Relaxed structures: Fd-3m Si(100) on P42/nmc HfO2(001)

4 cells of Si(100) on 5 of HfO2(001), with [01-1] along [120]; the film is strained by +3.8% and +3.8% in the plane and −3.2% along its normal. The learned potential PET-MAD placed the film on the substrate, for up to three pairs of terminations. DFT then relaxed up to 6 Å on each side of the interface, with the rest of the substrate held and the rest of the film rigid, and the same atoms of each slab alone.

The strained slab of Fd-3m Si(100) alone (H8Si68), relaxed in r2SCAN+rVV10:
76
Lattice="3.5642 7.1284 0 -7.1284 3.5642 0 0 0 35.84" pbc="T T F"
Si 0.901 7.964 7.042
Si 1.135 3.392 7.069
Si -0.878 4.398 7.051
Si 2.914 6.957 7.076
Si -2.431 2.945 8.048
Si -6.203 4.834 8.05
Si -0.648 6.512 8.048
Si -4.422 8.397 8.05
Si -4.317 3.889 9.25
Si -2.535 7.453 9.25
Si -0.755 2.107 9.537
Si 1.027 5.672 9.537
Si -3.428 5.671 10.642
Si -1.646 9.235 10.642
Si 0.137 3.889 10.798
Si 1.919 7.453 10.798
Si -1.646 4.779 12.052
Si -5.21 6.561 12.052
Si 0.136 8.343 12.052
Si -3.428 10.125 12.052
Si -2.537 2.996 13.365
Si -6.101 4.779 13.365
Si -0.755 6.561 13.365
Si -4.319 8.343 13.365
Si -0.755 2.105 14.679
Si -4.319 3.887 14.679
Si 1.027 5.67 14.679
Si -2.537 7.452 14.679
Si 0.136 3.887 15.992
Si -3.428 5.67 15.992
Si 1.918 7.452 15.992
Si -1.646 9.234 15.992
Si -1.646 4.779 17.306
Si -5.21 6.561 17.306
Si 0.136 8.343 17.306
Si -3.428 10.125 17.306
Si -2.537 2.996 18.62
Si -6.101 4.779 18.62
Si -0.755 6.561 18.62
Si -4.319 8.343 18.62
Si -0.755 2.105 19.933
Si -4.319 3.887 19.933
Si 1.027 5.67 19.933
Si -2.537 7.452 19.933
Si 0.136 3.887 21.247
Si -3.428 5.67 21.247
Si 1.918 7.452 21.247
Si -1.646 9.234 21.247
Si -1.646 4.779 22.561
Si -5.21 6.561 22.561
Si 0.136 8.343 22.561
Si -3.428 10.125 22.561
Si -2.534 2.997 23.871
Si -6.098 4.779 23.871
Si -0.752 6.561 23.871
Si -4.316 8.343 23.871
Si -0.752 2.104 25.187
Si -4.316 3.886 25.187
Si 1.03 5.669 25.187
Si -2.534 7.451 25.187
Si 0.135 3.887 26.504
Si -3.429 5.669 26.504
Si 1.917 7.452 26.504
Si -1.647 9.234 26.504
Si -1.645 4.784 27.792
Si -5.209 6.566 27.792
Si 0.137 8.348 27.792
Si -3.427 10.13 27.792
H -2.913 2.256 28.703
H -2.151 3.758 28.721
H -6.478 4.038 28.703
H -5.716 5.54 28.721
H -1.131 5.82 28.703
H -0.369 7.323 28.721
H -4.696 7.602 28.703
H -3.934 9.105 28.721
